Relaxed structures from a DFT study of SiI adsorbed on Ni/Si-terminated NiSi(111)

They can include metastable forms and reference structures, such as a clean host or a free molecule. Learned potentials proposed many of the starting structures, and made any amorphous part.

A slab (INi42Si49), relaxed in rev-vdW-DF2 with the first 51 atoms held:
92
Lattice="12.2077 0 0 -3.6401 9.4845 0 0 0 25" pbc="T T F"
Si 10.925 0.632 6
Si 5.643 3.794 6
Si 0.36 6.955 6
Ni 10.224 2.833 6.214
Ni 4.942 5.995 6.214
Ni -0.341 9.156 6.214
Si 5.426 0.475 6.349
Si 0.144 3.637 6.349
Si 7.069 6.798 6.349
Si 1.746 1.488 6.425
Si 8.671 4.65 6.425
Si 3.389 7.811 6.425
Ni 3.874 2.291 6.56
Ni -1.409 5.453 6.56
Ni 5.516 8.614 6.56
Si 8.455 1.331 6.774
Si 3.172 4.492 6.774
Si -2.11 7.654 6.774
Ni 6.365 2.25 7.511
Ni 1.083 5.412 7.511
Ni 8.008 8.573 7.511
Ni -0.119 1.743 7.78
Ni 6.806 4.905 7.78
Ni 1.523 8.066 7.78
Si 9.998 2.662 8.517
Si 4.716 5.824 8.517
Si -0.567 8.985 8.517
Ni 2.372 1.702 8.731
Ni 9.297 4.863 8.731
Ni 4.015 8.025 8.731
Si 6.102 0.357 8.942
Si 4.499 2.505 8.866
Si 0.82 3.518 8.942
Si -0.783 5.667 8.866
Si 7.745 6.68 8.942
Si 6.142 8.828 8.866
Ni 8.229 1.16 9.077
Ni 2.947 4.321 9.077
Ni -2.336 7.483 9.077
Si 0.603 0.2 9.291
Si 7.528 3.361 9.291
Si 2.246 6.522 9.291
Ni 10.721 1.119 10.028
Ni 5.438 4.28 10.028
Ni 0.156 7.441 10.028
Ni 4.236 0.612 10.296
Ni -1.046 3.773 10.296
Ni 5.879 6.934 10.296
Si 2.147 1.531 11.033
Si 9.072 4.692 11.033
Si 3.789 7.854 11.033
Ni 6.737 0.554 11.195
Ni 1.441 3.725 11.229
Ni 8.364 6.886 11.247
Si 8.864 1.351 11.422
Si 3.566 4.49 11.404
Si -1.707 7.666 11.417
Si 5.172 2.37 11.475
Si -0.1 5.532 11.48
Si 6.799 8.69 11.492
Ni 0.369 0.008 11.58
Ni 7.302 3.168 11.572
Ni 2.036 6.354 11.621
Si -0.317 2.227 11.787
Si 6.629 5.386 11.785
Si 1.322 8.559 11.8
Ni 9.777 3.145 12.53
Ni 4.519 6.261 12.48
Ni -0.795 9.458 12.526
Ni 3.295 2.596 12.844
Ni -1.973 5.77 12.857
Ni 4.922 8.933 12.888
Si 6.515 0.428 13.508
Si 1.269 3.403 13.621
Ni 5.705 2.54 13.737
Ni 0.426 5.654 13.73
Si 8.201 6.578 13.651
Ni 7.368 8.803 13.709
Si 7.869 3.176 13.941
Si -2.693 9.475 13.932
Si 9.543 1.267 14.046
Ni -0.465 1.831 13.976
Si 4.242 4.38 14.017
Ni 6.434 5.016 13.974
Si 2.573 6.127 14.042
Si -1.026 7.56 14.04
Ni 1.196 8.157 13.996
Si -1.091 4.032 14.236
Si 4.148 0.893 14.27
Si 5.811 7.204 14.293
Si 3.644 8.078 14.886
I 3.648 9.204 17.127

A slab (INi42Si49), relaxed in rev-vdW-DF2 with the first 51 atoms held:
92
Lattice="12.2077 0 0 -3.6401 9.4845 0 0 0 25" pbc="T T F"
Si 10.925 0.632 6
Si 5.643 3.794 6
Si 0.36 6.955 6
Ni 10.224 2.833 6.214
Ni 4.942 5.995 6.214
Ni -0.341 9.156 6.214
Si 5.426 0.475 6.349
Si 0.144 3.637 6.349
Si 7.069 6.798 6.349
Si 1.746 1.488 6.425
Si 8.671 4.65 6.425
Si 3.389 7.811 6.425
Ni 3.874 2.291 6.56
Ni -1.409 5.453 6.56
Ni 5.516 8.614 6.56
Si 8.455 1.331 6.774
Si 3.172 4.492 6.774
Si -2.11 7.654 6.774
Ni 6.365 2.25 7.511
Ni 1.083 5.412 7.511
Ni 8.008 8.573 7.511
Ni -0.119 1.743 7.78
Ni 6.806 4.905 7.78
Ni 1.523 8.066 7.78
Si 9.998 2.662 8.517
Si 4.716 5.824 8.517
Si -0.567 8.985 8.517
Ni 2.372 1.702 8.731
Ni 9.297 4.863 8.731
Ni 4.015 8.025 8.731
Si 6.102 0.357 8.942
Si 4.499 2.505 8.866
Si 0.82 3.518 8.942
Si -0.783 5.667 8.866
Si 7.745 6.68 8.942
Si 6.142 8.828 8.866
Ni 8.229 1.16 9.077
Ni 2.947 4.321 9.077
Ni -2.336 7.483 9.077
Si 0.603 0.2 9.291
Si 7.528 3.361 9.291
Si 2.246 6.522 9.291
Ni 10.721 1.119 10.028
Ni 5.438 4.28 10.028
Ni 0.156 7.441 10.028
Ni 4.236 0.612 10.296
Ni -1.046 3.773 10.296
Ni 5.879 6.934 10.296
Si 2.147 1.531 11.033
Si 9.072 4.692 11.033
Si 3.789 7.854 11.033
Ni 8.382 6.877 11.212
Ni 6.706 0.557 11.272
Ni 1.42 3.754 11.334
Si 8.861 1.316 11.414
Si 5.194 2.385 11.412
Si 3.58 4.495 11.41
Si -0.111 5.559 11.439
Si -1.695 7.67 11.436
Si 6.817 8.678 11.481
Ni 7.321 3.161 11.567
Ni 2.041 6.314 11.56
Ni -3.256 9.474 11.601
Si -0.281 2.201 11.795
Si 6.638 5.389 11.774
Si 1.311 8.529 11.779
Ni 9.798 3.114 12.506
Ni 4.515 6.28 12.541
Ni -0.835 9.466 12.619
Ni 3.314 2.533 12.769
Ni 4.93 8.884 12.842
Ni -1.946 5.735 12.86
Ni 5.8 2.476 13.632
Si 8.192 6.534 13.602
Si 6.584 0.235 13.657
Ni 0.537 5.752 13.683
Ni 7.264 8.739 13.74
Si 2.698 6.783 13.832
Si 7.942 3.185 13.912
Si 9.448 1.181 14.04
Ni -0.56 1.671 13.968
Si -0.809 3.941 13.979
Si 2.035 4.172 14.038
Si 4.384 4.337 13.982
Ni 6.509 4.968 13.97
Ni 1.063 8.272 13.99
Si -2.824 9.173 14.006
Si -1.063 7.502 14.068
Si 4.263 0.973 14.245
Si 5.788 7.137 14.334
Si 1.667 1.907 14.383
I 3.1 1.451 16.663

A slab (INi42Si49), relaxed in rev-vdW-DF2 with the first 51 atoms held:
92
Lattice="12.2077 0 0 -3.6401 9.4845 0 0 0 25" pbc="T T F"
Si 10.925 0.632 6
Si 5.643 3.794 6
Si 0.36 6.955 6
Ni 10.224 2.833 6.214
Ni 4.942 5.995 6.214
Ni -0.341 9.156 6.214
Si 5.426 0.475 6.349
Si 0.144 3.637 6.349
Si 7.069 6.798 6.349
Si 1.746 1.488 6.425
Si 8.671 4.65 6.425
Si 3.389 7.811 6.425
Ni 3.874 2.291 6.56
Ni -1.409 5.453 6.56
Ni 5.516 8.614 6.56
Si 8.455 1.331 6.774
Si 3.172 4.492 6.774
Si -2.11 7.654 6.774
Ni 6.365 2.25 7.511
Ni 1.083 5.412 7.511
Ni 8.008 8.573 7.511
Ni -0.119 1.743 7.78
Ni 6.806 4.905 7.78
Ni 1.523 8.066 7.78
Si 9.998 2.662 8.517
Si 4.716 5.824 8.517
Si -0.567 8.985 8.517
Ni 2.372 1.702 8.731
Ni 9.297 4.863 8.731
Ni 4.015 8.025 8.731
Si 6.102 0.357 8.942
Si 4.499 2.505 8.866
Si 0.82 3.518 8.942
Si -0.783 5.667 8.866
Si 7.745 6.68 8.942
Si 6.142 8.828 8.866
Ni 8.229 1.16 9.077
Ni 2.947 4.321 9.077
Ni -2.336 7.483 9.077
Si 0.603 0.2 9.291
Si 7.528 3.361 9.291
Si 2.246 6.522 9.291
Ni 10.721 1.119 10.028
Ni 5.438 4.28 10.028
Ni 0.156 7.441 10.028
Ni 4.236 0.612 10.296
Ni -1.046 3.773 10.296
Ni 5.879 6.934 10.296
Si 2.147 1.531 11.033
Si 9.072 4.692 11.033
Si 3.789 7.854 11.033
Ni 6.721 0.539 11.233
Ni 8.377 6.887 11.206
Ni 1.432 3.726 11.303
Si 8.861 1.329 11.414
Si 5.204 2.371 11.436
Si 3.576 4.511 11.432
Si -1.696 7.658 11.422
Si -0.098 5.53 11.499
Si 6.809 8.682 11.502
Ni 0.378 0.001 11.576
Ni 7.326 3.165 11.575
Ni 2.035 6.337 11.584
Si -0.345 2.206 11.78
Si 6.641 5.397 11.784
Si 1.291 8.546 11.798
Ni 9.773 3.135 12.525
Ni 4.514 6.302 12.552
Ni -0.83 9.46 12.559
Ni 3.328 2.565 12.766
Ni -1.966 5.765 12.877
Ni 4.915 8.931 12.866
Si 6.534 0.3 13.629
Si 8.211 6.64 13.609
Ni 5.758 2.523 13.675
Si 1.256 3.237 13.662
Ni 7.324 8.843 13.741
Ni 0.556 5.675 13.751
Si 2.688 6.876 13.832
Si 7.894 3.2 13.95
Si 0.887 0.029 13.958
Si 9.466 1.243 14.04
Ni -0.544 1.843 13.985
Si 4.362 4.341 13.987
Ni 6.503 5.03 13.981
Si -1.108 7.559 14.042
Ni 1.025 8.314 14.005
Si 4.168 1.006 14.248
Si -1.095 4.066 14.215
Si 5.831 7.205 14.307
Si 2.328 4.831 15.088
I 2.132 4.617 17.528
